Relaxed surfaces of Si5PZn (P-3m1)

Miller indices refer to the conventional cell with roughly a = 3.9 Å, c = 21.1 Å. A slab's termination, or an adsorbate's site, needn't be the most stable one. Unless it was free, the lattice is the bulk crystal's, which may come from another functional.

A (0001) slab (2 P, 10 Si and 2 Zn atoms), relaxed in r2SCAN+rVV10:
14
Lattice="3.8938 0 0 -1.9469 3.3722 0 0 0 32.5193" pbc="T T F"
Zn 1.947 1.124 7.161
P 0 2.248 7.35
Si 0 2.248 9.626
Si 0 0 10.406
Si 0 0 12.759
Si 1.947 1.124 13.523
Si 1.947 1.124 15.878
Si 0 2.248 16.642
Si 0 2.248 18.996
Si 0 0 19.76
Si 0 0 22.114
Si 1.947 1.124 22.894
P 1.947 1.124 25.17
Zn 0 2.248 25.359

A (11-23) slab (12 P, 60 Si and 12 Zn atoms), relaxed in r2SCAN+rVV10 with the first 32 atoms held:
84
Lattice="6.7443 0 0 3.3722 21.7824 0 0 0 25.1973" pbc="T T F"
Si 2.248 0.549 10.519
Si 6.744 1.288 10.725
Si 6.744 15.796 10.721
Si 4.496 16.535 10.927
Zn 7.868 9.701 11.046
P 5.62 10.09 11.154
Si 6.744 3.557 11.356
Si 4.496 4.296 11.562
Si 4.496 18.803 11.558
Si 5.62 12.266 11.76
Si 8.992 19.541 11.763
Si 3.372 13.005 11.965
P 4.496 6.472 12.168
Zn 2.248 6.861 12.276
Si 5.62 0.027 12.395
Si 3.372 0.766 12.6
Si 3.372 15.274 12.597
Si 7.868 16.013 12.802
Zn 4.496 9.179 12.921
P 2.248 9.568 13.029
Si 3.372 3.035 13.232
Si 1.124 3.774 13.438
Si 7.868 18.281 13.434
Si 2.248 11.744 13.635
Si 5.62 19.019 13.639
Si 6.744 12.483 13.841
P 1.124 5.95 14.043
Zn 5.62 6.339 14.152
Si 5.62 21.288 14.271
Si 6.744 0.243 14.476
Si 6.744 14.752 14.472
Si 4.496 15.491 14.678
P 5.601 11.711 6.998
Si 6.343 15.99 7.446
Si 6.66 3.589 7.645
Si 4.73 19.88 7.654
Zn 7.589 11.125 7.764
P 4.904 7.232 7.94
Si 4.687 17.519 7.856
Si 5.529 13.695 8.125
Si 3.201 14.026 8.113
Si 4.915 5.033 8.219
Si 9.438 20.721 8.432
Si 5.762 1.345 8.572
Zn 2.853 7.486 8.836
Zn 4.762 10.686 8.96
Si 3.174 16.18 8.96
Si 7.767 17.056 9.023
Si 3.546 1.768 9.081
P 2.404 10.525 9.263
Si 3.289 3.998 9.507
Si 1.023 4.635 9.581
Si 7.846 19.372 9.646
Si 2.29 12.771 9.876
Si 5.592 20.08 9.874
Si 6.77 13.531 10.125
P 1.139 6.858 10.163
Zn 5.577 7.31 10.238
Zn 7.912 8.73 14.959
P 5.605 9.182 15.034
Si 6.719 2.509 15.072
Si 4.455 3.268 15.321
Si 4.525 17.742 15.323
Si 5.721 11.405 15.616
Si 9.015 18.45 15.551
Si 3.455 12.041 15.691
P 4.34 5.515 15.934
Si 3.199 14.272 16.116
Zn 1.982 5.354 16.238
Si 9.094 20.767 16.174
Si 6.942 21.642 16.237
Zn 3.892 8.554 16.361
Si 7.727 14.695 16.625
Si 7.423 17.101 16.765
Si 1.83 11.007 16.978
Si 3.543 2.014 17.084
Si 1.215 2.344 17.072
P 1.841 8.808 17.258
Si 5.429 20.304 17.341
Zn 5.899 4.915 17.433
Si 5.386 17.943 17.544
Si 6.829 12.451 17.553
Si 0.402 0.05 17.751
P 1.144 4.329 18.199

A (10-12) slab (8 P, 40 Si and 8 Zn atoms), relaxed in r2SCAN+rVV10 with the first 28 atoms held:
56
Lattice="3.8938 0 0 0 22.0419 0 0 0 25.3774" pbc="T T F"
Zn 0 7.468 10.18
Si 1.947 4.589 10.436
Si 0 1.272 10.55
Si 1.947 19.999 10.666
Si 0 16.684 10.781
Si 1.947 13.368 10.896
P 0 10.143 11.04
P 1.947 6.74 11.127
Si 0 3.515 11.271
Si 1.947 0.199 11.386
Si 0 18.926 11.501
Si 1.947 15.61 11.617
Si 0 12.293 11.731
Zn 1.947 9.414 11.987
Zn 1.947 6.437 13.391
Si 0 3.558 13.646
Si 1.947 0.241 13.761
Si 0 18.967 13.876
Si 1.947 15.652 13.991
Si 0 12.336 14.106
P 0 5.708 14.337
P 1.947 9.111 14.25
Si 1.947 2.483 14.482
Si 0 21.209 14.597
Si 1.947 17.894 14.712
Si 0 14.579 14.827
Si 1.947 11.262 14.942
Zn 0 8.383 15.197
Si 1.947 2.183 7.09
P 1.947 11.209 7.498
Si 0 5.544 7.644
Si 0 14.267 7.618
Zn 1.947 8.9 7.722
P 0 7.723 7.801
Si 1.947 17.593 7.86
Si 1.947 4.342 8.03
Si 0 21.081 7.982
Si 0 1.343 8.168
Si 1.947 19.87 8.283
Si 0 16.466 8.41
Si 1.947 13.269 8.51
Zn 0 10.767 8.78
Zn 0 5.084 16.598
Si 1.947 2.582 16.868
Si 0 21.427 16.968
Si 1.947 18.023 17.095
Si 0 14.509 17.209
Si 1.947 11.509 17.348
Si 0 16.812 17.395
Si 1.947 20.3 17.517
P 0 8.128 17.576
Zn 1.947 6.951 17.655
Si 0 10.307 17.733
Si 0 1.584 17.76
P 1.947 4.642 17.879
Si 1.947 13.668 18.287

A (10-12) slab (8 P, 40 Si and 8 Zn atoms), relaxed in r2SCAN+rVV10 with the first 28 atoms held:
56
Lattice="3.8938 0 0 0 22.0419 0 0 0 25.3774" pbc="T T F"
Zn 0 7.468 10.18
Si 1.947 4.589 10.436
Si 0 1.272 10.55
Si 1.947 19.999 10.666
Si 0 16.684 10.781
Si 1.947 13.368 10.896
P 0 10.143 11.04
P 1.947 6.74 11.127
Si 0 3.515 11.271
Si 1.947 0.199 11.386
Si 0 18.926 11.501
Si 1.947 15.61 11.617
Si 0 12.293 11.731
Zn 1.947 9.414 11.987
Zn 1.947 6.437 13.391
Si 0 3.558 13.646
Si 1.947 0.241 13.761
Si 0 18.967 13.876
Si 1.947 15.652 13.991
Si 0 12.336 14.106
P 0 5.708 14.337
P 1.947 9.111 14.25
Si 1.947 2.483 14.482
Si 0 21.209 14.597
Si 1.947 17.894 14.712
Si 0 14.579 14.827
Si 1.947 11.262 14.942
Zn 0 8.383 15.197
Si 1.947 2.195 7.091
Si 1.947 17.634 7.377
P 1.947 11.222 7.476
Si 0 5.542 7.612
Zn 1.947 8.886 7.721
P 0 7.73 7.808
Si 1.947 4.353 8.036
Si 0 14.437 8.108
Si 0 21.075 8.065
Si 0 1.345 8.162
Si 1.947 19.806 8.277
Si 0 16.735 8.397
Si 1.947 13.228 8.514
Zn 0 10.739 8.766
Zn 0 5.113 16.611
Si 1.947 2.623 16.863
Si 0 21.158 16.98
Si 1.947 18.086 17.101
Si 0 14.506 17.215
Si 0 1.414 17.27
Si 1.947 11.498 17.341
Si 0 16.818 17.312
P 0 8.121 17.569
Zn 1.947 6.965 17.656
Si 0 10.309 17.766
P 1.947 4.629 17.902
Si 1.947 20.259 18.001
Si 1.947 13.656 18.287

A (11-20) slab (12 P, 60 Si and 12 Zn atoms), relaxed in r2SCAN+rVV10:
84
Lattice="6.7443 0 0 0 20.9847 0 0 0 23.6746" pbc="T T F"
P 4.399 8.914 6.542
P 2.345 12.071 6.542
Si 2.358 2.887 6.823
Si 0.103 5.989 6.775
Si 6.641 14.996 6.775
Si 4.386 18.098 6.823
Zn 2.333 9.513 7.304
Zn 4.412 11.472 7.304
Si 4.768 6.88 7.386
Si 1.977 14.104 7.386
Si 2.443 0.667 7.524
Si 0.318 3.793 7.525
Si 6.427 17.192 7.525
Si 4.302 20.318 7.524
Si 1.048 6.656 8.849
Zn 5.318 9.251 8.753
Zn 1.426 11.733 8.753
Si 5.697 14.328 8.849
Si 3.325 3.554 8.886
Si 3.308 5.925 8.937
P 0.853 8.929 8.92
P 5.891 12.056 8.92
Si 3.437 15.06 8.937
Si 3.419 17.431 8.886
Si 5.665 0.436 8.997
Si 5.56 2.778 8.967
Si 1.184 18.206 8.967
Si 1.079 20.549 8.997
Si 2.226 2.783 10.841
Si 6.706 5.925 10.834
P 4.229 8.934 10.779
P 2.516 12.05 10.779
Si 0.038 15.06 10.834
Si 4.518 18.202 10.841
Si 2.259 0.409 10.877
Si 6.723 3.561 10.892
Si 4.446 6.681 10.885
Zn 1.96 9.387 10.908
Zn 4.784 11.598 10.908
Si 2.298 14.304 10.885
Si 0.022 17.423 10.892
Si 4.485 20.576 10.877
Si 5.631 0.409 12.798
Si 5.599 2.783 12.833
Si 3.35 3.561 12.783
Si 3.334 5.925 12.84
Si 1.074 6.681 12.789
Zn 5.332 9.387 12.766
Zn 1.412 11.598 12.766
Si 5.67 14.304 12.789
Si 3.41 15.06 12.84
Si 3.394 17.423 12.783
Si 1.146 18.202 12.833
Si 1.113 20.576 12.798
P 0.857 8.934 12.896
P 5.888 12.05 12.896
Si 2.293 0.436 14.678
Si 2.188 2.778 14.707
Si 6.68 5.925 14.738
Si 0.064 15.06 14.738
Si 4.557 18.206 14.707
Si 4.451 20.549 14.678
Si 6.698 3.554 14.789
Si 4.42 6.656 14.825
P 4.225 8.929 14.755
P 2.519 12.056 14.755
Si 2.325 14.328 14.825
Si 0.047 17.431 14.789
Zn 1.946 9.251 14.922
Zn 4.798 11.733 14.922
Si 3.69 3.793 16.15
Si 3.054 17.192 16.15
Si 5.815 0.667 16.151
Si 0.929 20.318 16.151
Si 1.396 6.88 16.289
Si 5.349 14.104 16.289
Zn 5.705 9.513 16.37
Zn 1.039 11.472 16.37
Si 5.73 2.887 16.852
Si 3.476 5.989 16.9
Si 3.269 14.996 16.9
Si 1.014 18.098 16.852
P 1.027 8.914 17.132
P 5.718 12.071 17.132

A (21-30) slab (18 P, 90 Si and 18 Zn atoms), relaxed in r2SCAN+rVV10 with the first 46 atoms held:
126
Lattice="10.3021 0 0 0 20.9847 0 0 0 25.411" pbc="T T F"
Si 9.566 3.504 10.794
Si 9.566 5.859 10.794
Si 9.566 15.125 10.794
Si 9.566 17.481 10.794
Si 1.472 0.383 11.219
Si 1.472 2.738 11.219
Zn 1.472 9.29 11.219
P 1.472 12.099 11.219
Si 1.472 14.358 11.219
Si 3.679 6.627 11.643
P 3.679 8.886 11.643
Zn 3.679 11.695 11.643
Si 3.679 18.247 11.643
Si 3.679 20.602 11.643
Si 5.887 3.504 12.068
Si 5.887 5.859 12.068
Si 5.887 15.125 12.068
Si 5.887 17.481 12.068
Si 8.095 0.383 12.493
Si 8.095 2.738 12.493
Zn 8.095 9.29 12.493
P 8.095 12.099 12.493
Si 8.095 14.358 12.493
Si 0 6.627 12.918
P 0 8.886 12.918
Zn 0 11.695 12.918
Si 0 18.247 12.918
Si 0 20.602 12.918
Si 2.208 3.504 13.343
Si 2.208 5.859 13.343
Si 2.208 15.125 13.343
Si 2.208 17.481 13.343
Si 4.415 0.383 13.768
Si 4.415 2.738 13.768
Zn 4.415 9.29 13.768
P 4.415 12.099 13.768
Si 4.415 14.358 13.768
Si 6.623 6.627 14.192
P 6.623 8.886 14.192
Zn 6.623 11.695 14.192
Si 6.623 18.247 14.192
Si 6.623 20.602 14.192
Si 8.83 3.504 14.617
Si 8.83 5.859 14.617
Si 8.83 15.125 14.617
Si 8.83 17.481 14.617
P 1.873 12.574 6.954
Si 2.06 0.447 7.31
Si 0.157 4.319 7.424
Si 0.003 16.129 7.352
P 4.767 8.87 7.551
Si 1.705 14.619 7.784
Si 4.215 18.219 7.758
Si 1.716 2.704 7.976
Si 6.891 5.993 8.05
Zn 2.597 9.054 7.974
Zn 3.761 12.276 8.119
Si 6.566 15.1 8.115
Si 4.721 6.807 8.283
P 8.732 12.223 8.308
Si 3.883 20.451 8.364
Si 8.959 2.852 8.607
Si 6.827 3.799 8.739
Si 8.847 14.545 8.652
Si 6.128 17.285 8.725
Si 8.945 0.483 8.766
P 0.654 8.61 8.942
Si 0.689 6.267 9
Zn 9.024 9.881 8.954
Zn 0.672 12.103 8.987
Si 0.666 17.967 8.998
Si 0.722 20.423 8.991
Si 2.956 5.878 9.527
Si 3.06 3.562 9.612
Si 3.01 15.173 9.619
Si 2.894 17.487 9.575
Zn 5.171 9.355 9.898
P 5.149 12.089 9.884
Si 5.211 14.401 9.919
Si 5.225 0.403 9.985
Si 5.194 2.72 9.966
Zn 7.477 11.955 10.24
Si 7.375 6.644 10.325
P 7.401 8.928 10.318
Si 7.421 20.648 10.347
Si 7.405 18.297 10.374
Si 0.69 2.687 15.037
Si 0.674 0.336 15.064
P 0.694 12.057 15.093
Si 0.72 14.34 15.086
Zn 0.618 9.029 15.171
Si 2.901 18.264 15.445
Si 2.87 20.582 15.426
Si 2.883 6.584 15.493
P 2.946 8.896 15.528
Zn 2.923 11.63 15.513
Si 5.2 3.498 15.836
Si 5.084 5.812 15.792
Si 5.034 17.423 15.799
Si 5.139 15.107 15.884
Si 7.373 0.562 16.42
Si 7.428 3.018 16.413
Zn 7.422 8.881 16.424
Si 7.406 14.718 16.411
Zn 9.373 11.104 16.457
P 7.441 12.375 16.469
Si 9.451 20.501 16.645
Si 1.966 3.699 16.686
Si 1.268 17.186 16.672
Si 9.55 6.44 16.759
Si 9.438 18.133 16.804
Si 4.212 0.534 17.047
P 9.665 8.761 17.103
Si 3.374 14.178 17.128
Si 1.529 5.884 17.296
Zn 4.334 8.708 17.292
Zn 5.497 11.931 17.437
Si 1.203 14.992 17.361
Si 6.379 18.281 17.435
Si 6.39 6.366 17.627
Si 3.88 2.766 17.653
P 3.328 12.115 17.86
Si 7.937 16.666 17.987
Si 8.091 4.856 18.059
Si 6.035 20.538 18.101
P 6.222 8.411 18.457

A (21-31) slab (18 P, 90 Si and 18 Zn atoms), relaxed in r2SCAN+rVV10:
126
Lattice="10.3021 0 0 3.6793 21.0234 0 0 0 25.2978" pbc="T T F"
P 5.544 12.098 7.027
Si 13.146 17.451 7.33
P 7.521 8.714 7.395
Si 10.138 20.437 7.404
Si 9.655 5.65 7.803
Zn 5.47 9.693 7.805
Zn 7.656 12.682 7.834
Si 4.968 14.136 7.828
Si 10.964 18.296 7.771
Si 2.89 15.185 7.915
Si 7.525 6.623 7.992
Si 1.609 2.572 8.104
P 12.056 11.718 8.349
Si 9.281 14.518 8.431
Si 7.727 20.301 8.422
Si 1.821 0.303 8.548
Si 9.738 3.402 8.475
P 3.589 8.6 8.715
Si 9.402 16.868 8.67
Si 5.75 3.072 8.766
Si 11.522 13.846 8.822
Zn 4.016 11.832 8.895
Si 7.445 18.055 8.858
Zn 11.783 9.468 9.012
Si 5.863 5.417 9.098
Si 3.793 6.472 9.158
Si 11.644 21.02 9.24
Si 7.9 2.35 9.377
Si 3.582 17.907 9.534
Si 3.646 20.255 9.62
Zn 7.926 9.137 9.71
P 8.36 11.691 9.889
Si 5.89 14.741 9.897
Si 10.284 6.318 9.969
Si 5.736 17.076 10.044
Si 2.295 3.113 10.304
P 10.116 8.549 10.254
Zn 10.631 11.48 10.294
Si 8.085 13.924 10.344
Si 2.144 5.474 10.454
Si 4.511 2.356 10.645
Si 8.16 21.003 10.659
Si 10.244 17.754 10.82
Si 12.482 14.637 10.965
Si 10.343 20.126 10.997
Zn 4.204 8.967 11.057
P 4.679 11.621 11.122
Si 6.628 6.229 11.249
Si 12.476 16.998 11.194
P 6.438 8.473 11.421
Si 8.888 3.083 11.472
Si 4.392 13.855 11.474
Si 8.857 5.444 11.639
Zn 6.899 11.203 11.66
Si 4.387 20.96 11.798
Si 0.788 2.299 11.935
Si 6.565 17.772 12.165
Si 6.581 20.143 12.178
Zn 10.781 8.821 12.444
Si 8.831 14.599 12.448
P 11.255 11.563 12.525
Si 8.773 16.954 12.498
Si 2.923 6.138 12.598
Si 11.059 13.804 12.7
Si 5.208 2.988 12.799
Si 5.15 5.342 12.85
P 2.726 8.378 12.773
Zn 3.2 11.121 12.854
Si 7.417 2.17 13.133
Si 11.079 20.822 13.12
Si 13.193 17.643 13.363
Si 13.274 20.005 13.5
Zn 7.083 8.739 13.638
Si 5.124 14.498 13.658
Si 9.589 6.087 13.824
Si 5.094 16.859 13.826
P 7.543 11.469 13.877
Si 7.354 13.712 14.049
Si 1.506 2.943 14.104
P 9.303 8.32 14.176
Zn 9.778 10.975 14.24
Si 1.5 5.305 14.333
Si 7.317 20.839 14.3
Si 3.737 2.187 14.478
Si 9.501 19.962 14.639
Si 9.47 17.585 14.653
Si 11.837 14.467 14.844
Si 5.897 6.017 14.954
Zn 3.351 8.461 15.003
P 3.865 11.393 15.044
Si 11.686 16.828 14.994
Si 8.246 2.866 15.253
Si 3.697 13.624 15.329
Si 8.092 5.201 15.401
P 5.622 8.251 15.409
Zn 6.056 10.805 15.588
Si 3.713 20.71 15.678
Si 10.4 2.035 15.764
Si 6.082 17.591 15.921
Si 10.188 13.47 16.14
Si 6.017 19.945 16.058
Si 8.119 14.524 16.2
Zn 2.198 10.473 16.285
Si 6.537 1.887 16.44
Zn 9.965 8.109 16.403
Si 2.46 6.095 16.476
Si 8.232 16.87 16.532
Si 4.579 3.074 16.627
P 10.392 11.341 16.583
Si 12.161 19.639 16.75
Si 4.244 16.539 16.823
Si 4.701 5.424 16.867
P 1.926 8.223 16.948
Si 9.934 20.664 16.876
Si 12.373 17.369 17.194
Si 6.456 13.319 17.306
Si 11.091 4.756 17.383
Si 3.018 1.645 17.527
Si 9.013 5.806 17.47
Zn 6.325 7.26 17.464
Zn 8.511 10.249 17.493
Si 4.327 14.292 17.494
P 6.46 11.228 17.903
Si 7.523 20.528 17.894
Si 0.835 2.491 17.968
P 8.437 7.843 18.27

A (21-32) slab (18 P, 90 Si and 18 Zn atoms), relaxed in r2SCAN+rVV10:
126
Lattice="10.3021 0 0 -2.9435 21.139 0 0 0 24.7739" pbc="T T F"
P 4.555 8.719 6.912
P 2.669 12.097 7.148
Si -2.363 18.013 7.236
Si 6.65 5.598 7.344
Si -0.177 14.893 7.299
Zn 2.501 9.618 7.378
Si 4.554 6.62 7.494
Si 8.763 2.428 7.61
Si 6.65 3.336 7.945
Zn 4.817 12.701 7.86
Si 1.818 13.939 8.032
Si -0.467 17.02 8.136
Si 8.715 0.18 8.184
Si 2.756 3.054 8.15
P 0.58 8.558 8.18
Si -2.582 20.063 8.254
Si 1.83 20.971 8.286
Zn 8.743 9.381 8.475
P -1.182 11.676 8.463
Si 6.384 14.559 8.481
Si 2.905 5.383 8.572
Si 0.832 6.433 8.639
Si 4.845 2.15 8.658
Si 3.938 20.131 8.702
Si -1.664 13.852 8.814
Si 6.478 16.952 8.764
Si 4.327 17.869 8.751
Zn 1.072 11.55 8.967
Zn 4.929 9.088 9.243
Si 7.308 6.24 9.503
Si 9.603 3.057 9.692
P 7.111 8.463 9.739
Si 9.485 5.402 9.902
P 5.48 11.559 9.884
Si 2.985 14.604 9.934
Si 0.739 17.844 9.889
Si -1.385 21.069 9.888
Si 1.496 2.281 9.973
Si 2.869 16.911 10.246
Si 0.73 20.162 10.17
Zn 7.738 11.25 10.326
Si 5.191 13.786 10.343
Zn 1.225 8.826 10.539
Si 3.689 6.095 10.745
Si 5.922 2.91 10.775
Si 5.161 20.897 10.842
P 3.458 8.336 10.927
Si -0.809 14.412 11.008
Si 7.257 17.59 10.98
Si 5.901 5.259 11.132
P 1.775 11.388 11.179
Si 8.122 2.116 11.264
Si -0.821 16.766 11.325
Si 7.307 19.98 11.277
Si 1.425 13.623 11.425
Zn 4.019 10.949 11.597
Zn 7.795 8.707 11.93
Si 2.243 2.78 12.136
Si -0.018 5.959 12.066
P -0.265 8.198 12.21
Si 2.198 5.129 12.28
Si 1.475 20.703 12.318
Si 4.441 1.938 12.386
Si 3.654 17.51 12.388
Si 5.896 14.319 12.494
Si 3.676 19.884 12.456
P 8.359 11.251 12.564
Si 5.851 16.668 12.638
Si 8.112 13.489 12.707
Zn 0.3 10.742 12.843
Zn 4.076 8.499 13.177
Si 6.67 5.826 13.349
Si 8.916 2.683 13.449
Si -0.027 17.332 13.51
Si -2.156 20.608 13.496
P 6.32 8.06 13.595
Si 2.194 14.189 13.642
Si 0.838 1.858 13.794
Si 8.903 5.036 13.766
P 4.637 11.113 13.847
Si -0.01 19.69 13.932
Si 4.406 13.353 14.029
Si 2.173 16.539 13.999
Zn 6.869 10.622 14.235
Si 2.903 5.662 14.431
Zn 0.356 8.198 14.448
Si 5.226 2.538 14.528
Si 4.421 20.426 14.603
Si 5.109 4.844 14.84
Si 6.598 17.167 14.801
Si 7.355 1.604 14.884
P 2.614 7.889 14.89
Si -1.39 14.046 14.871
Si 6.536 19.519 14.885
P 0.983 10.986 15.035
Si -1.508 16.391 15.081
Si 0.787 13.208 15.271
Zn 3.166 10.361 15.531
Zn 7.023 7.898 15.807
Si 3.767 1.579 16.023
Si 1.616 2.496 16.01
Si -0.543 5.597 15.959
Si 7.263 13.015 16.135
Si 3.249 17.298 16.116
Si 1.213 20.456 16.072
Si 5.189 14.065 16.202
Si 1.71 4.89 16.292
P -1.025 7.772 16.311
Zn -0.648 10.068 16.298
Si 3.321 19.617 16.488
Si -2.569 20.525 16.519
Si 8.562 2.429 16.637
P 7.515 10.89 16.594
Si 5.338 16.395 16.624
Si -0.621 19.268 16.59
Si 6.276 5.51 16.742
Si 1.445 16.113 16.829
Zn 3.277 6.747 16.914
Si -0.669 17.021 17.164
Si 3.54 12.829 17.279
Zn 5.593 9.83 17.396
Si 1.444 13.85 17.43
Si 0.156 1.435 17.538
Si 8.271 4.555 17.474
P 5.425 7.351 17.625
P 3.54 10.73 17.862

A (10-10) slab (8 P, 40 Si and 8 Zn atoms), relaxed in r2SCAN+rVV10 with the first 24 atoms held:
56
Lattice="3.8938 0 0 0 20.9847 0 0 0 27.4286" pbc="T T F"
Si 0 0.383 11.466
Si 0 2.738 11.466
Zn 0 9.29 11.466
P 0 12.099 11.466
Si 0 14.358 11.466
Si 1.947 6.627 12.59
P 1.947 8.886 12.59
Zn 1.947 11.695 12.59
Si 1.947 18.247 12.59
Si 1.947 20.602 12.59
Si 0 3.504 13.714
Si 0 5.859 13.714
Si 0 15.125 13.714
Si 0 17.481 13.714
Si 1.947 0.383 14.838
Si 1.947 2.738 14.838
Zn 1.947 9.29 14.838
P 1.947 12.099 14.838
Si 1.947 14.358 14.838
Si 0 6.627 15.962
P 0 8.886 15.962
Zn 0 11.695 15.962
Si 0 18.247 15.962
Si 0 20.602 15.962
Si 0 4.617 7.398
P 1.947 12.38 7.792
Si 0 15.983 7.767
Si 1.947 3.352 7.943
Si 1.947 14.654 8.13
Zn 1.947 9.849 8.511
Si 1.947 1.095 8.595
P 0 8.77 9.076
Zn 0 12.189 9.105
Si 0 20.772 9.122
Si 0 6.388 9.152
Si 0 18.089 9.152
Si 1.947 3.454 10.365
Si 1.947 5.836 10.386
Si 1.947 15.192 10.418
Si 1.947 17.541 10.382
Si 1.947 3.444 17.046
Si 1.947 5.793 17.01
Si 1.947 15.149 17.043
Si 1.947 17.531 17.064
Si 0 0.212 18.306
Si 0 2.896 18.276
Zn 0 8.795 18.323
Si 0 14.596 18.276
P 0 12.215 18.353
Si 1.947 19.889 18.833
Zn 1.947 11.135 18.918
Si 1.947 6.331 19.298
Si 1.947 17.633 19.485
P 1.947 8.605 19.636
Si 0 5.002 19.662
Si 0 16.368 20.031

A (11-22) slab (12 P, 60 Si and 12 Zn atoms), relaxed in r2SCAN+rVV10 with the first 32 atoms held:
84
Lattice="6.7443 0 0 0 21.3429 0 0 0 25.2759" pbc="T T F"
P 4.496 7.316 10.575
Zn 2.248 7.713 10.649
Si 1.124 19.191 10.798
Si 5.62 19.943 10.938
Zn 4.496 10.078 11.088
P 2.248 10.475 11.161
Si 5.62 0.916 11.368
Si 3.372 1.669 11.508
Si 2.248 12.696 11.574
Si 0 13.451 11.714
Si 3.372 3.985 11.937
Si 1.124 4.74 12.077
Si 0 15.766 12.143
Si 4.496 16.52 12.283
P 1.124 6.961 12.489
Zn 5.62 7.358 12.563
Si 4.496 18.835 12.713
Si 2.248 19.588 12.852
Zn 1.124 9.723 13.002
P 5.62 10.12 13.076
Si 2.248 0.561 13.282
Si 0 1.314 13.422
Si 5.62 12.341 13.488
Si 3.372 13.096 13.628
Si 0 3.63 13.852
Si 4.496 4.384 13.992
Si 3.372 15.411 14.058
Si 1.124 16.165 14.197
P 4.496 6.606 14.404
Zn 2.248 7.003 14.477
Si 1.124 18.48 14.627
Si 5.62 19.233 14.767
P 1.961 11.411 6.971
Si 0.887 18.961 7.218
Si 5.837 1.508 7.408
Si 6.64 14.422 7.649
Zn 3.984 11.041 7.802
Si 6.007 20.508 7.792
Si 3.631 4.622 7.957
Si 1.875 13.312 8.081
Si 3.814 2.294 8.28
P 1.485 7.622 8.339
Si 0.095 16.787 8.317
Si 1.579 5.434 8.698
Si 2.065 20.184 8.947
Zn 1.257 10.466 9.027
Si 4.701 17.291 8.954
Si 4.307 19.534 8.978
Zn 6.167 7.835 9.172
P 5.689 10.873 9.228
Si 2.167 1.163 9.456
Si 6.714 2.016 9.565
Si 5.747 13.165 9.576
Si 3.428 13.772 9.787
Si 6.742 4.332 10.026
Si 4.479 5.063 10.127
Si 3.307 16.052 10.289
Si 1.108 16.896 10.428
P 2.262 9.777 15.03
Zn 4.58 9.466 15.072
Si 5.517 0.195 15.172
Si 3.242 0.864 15.42
Si 2.282 12.024 15.45
Si 0.038 12.81 15.565
Si 3.322 3.226 15.764
Si 1.078 4.056 15.928
Si 0.157 15.146 16.04
Si 4.647 15.782 16.042
Si 4.244 18.02 16.127
P 1.069 6.333 16.344
Zn 5.482 6.576 16.532
Zn 0.615 9.282 16.469
Si 0.389 0.815 16.706
Si 2.113 18.544 16.749
Si 5.184 11.749 16.941
Si 2.942 14.823 17.238
P 5.311 9.556 17.336
Si 2.261 20.964 17.285
Si 4.893 3.771 17.419
Si 3.076 12.487 17.658
Si 0.252 2.874 17.816
Zn 2.744 6.037 17.782
Si 1.299 16.35 17.817
P 4.771 5.635 18.586

A (11-22) slab (12 P, 60 Si and 12 Zn atoms), relaxed in r2SCAN+rVV10 with the first 32 atoms held:
84
Lattice="6.7443 0 0 0 21.3429 0 0 0 25.2759" pbc="T T F"
P 4.496 7.316 10.575
Zn 2.248 7.713 10.649
Si 1.124 19.191 10.798
Si 5.62 19.943 10.938
Zn 4.496 10.078 11.088
P 2.248 10.475 11.161
Si 5.62 0.916 11.368
Si 3.372 1.669 11.508
Si 2.248 12.696 11.574
Si 0 13.451 11.714
Si 3.372 3.985 11.937
Si 1.124 4.74 12.077
Si 0 15.766 12.143
Si 4.496 16.52 12.283
P 1.124 6.961 12.489
Zn 5.62 7.358 12.563
Si 4.496 18.835 12.713
Si 2.248 19.588 12.852
Zn 1.124 9.723 13.002
P 5.62 10.12 13.076
Si 2.248 0.561 13.282
Si 0 1.314 13.422
Si 5.62 12.341 13.488
Si 3.372 13.096 13.628
Si 0 3.63 13.852
Si 4.496 4.384 13.992
Si 3.372 15.411 14.058
Si 1.124 16.165 14.197
P 4.496 6.606 14.404
Zn 2.248 7.003 14.477
Si 1.124 18.48 14.627
Si 5.62 19.233 14.767
P 1.956 11.412 6.974
Si 0.88 18.966 7.224
Si 5.831 1.512 7.416
Si 6.648 14.428 7.65
Zn 3.978 11.036 7.806
Si 5.999 20.512 7.79
Si 3.627 4.627 7.958
Si 1.878 13.313 8.084
Si 3.807 2.301 8.282
P 1.481 7.625 8.34
Si 0.09 16.793 8.32
Si 1.573 5.436 8.697
Si 4.675 17.282 8.904
Si 2.067 20.182 8.947
Zn 1.257 10.454 9.027
Si 4.305 19.525 8.974
Zn 6.163 7.848 9.172
P 5.688 10.869 9.226
Si 2.166 1.16 9.454
Si 6.715 2.017 9.568
Si 5.749 13.162 9.574
Si 3.432 13.775 9.789
Si 6.741 4.331 10.028
Si 4.48 5.064 10.128
Si 3.312 16.056 10.285
Si 1.11 16.894 10.429
P 2.264 9.779 15.027
Zn 4.578 9.453 15.066
Si 5.518 0.194 15.166
Si 3.243 0.864 15.419
Si 2.283 12.025 15.45
Si 0.039 12.812 15.568
Si 3.321 3.225 15.761
Si 1.078 4.057 15.928
Si 0.153 15.149 16.039
Si 4.651 15.799 16.045
Si 4.29 18.038 16.193
P 1.07 6.333 16.345
Zn 5.484 6.574 16.533
Zn 0.615 9.283 16.462
Si 0.384 0.806 16.707
Si 2.126 18.537 16.739
Si 5.184 11.744 16.938
Si 2.953 14.821 17.236
P 5.312 9.553 17.331
Si 2.258 20.954 17.277
Si 4.894 3.768 17.416
Si 3.079 12.487 17.655
Si 0.253 2.87 17.81
Zn 2.745 6.034 17.782
Si 1.312 16.349 17.801
P 4.771 5.629 18.586
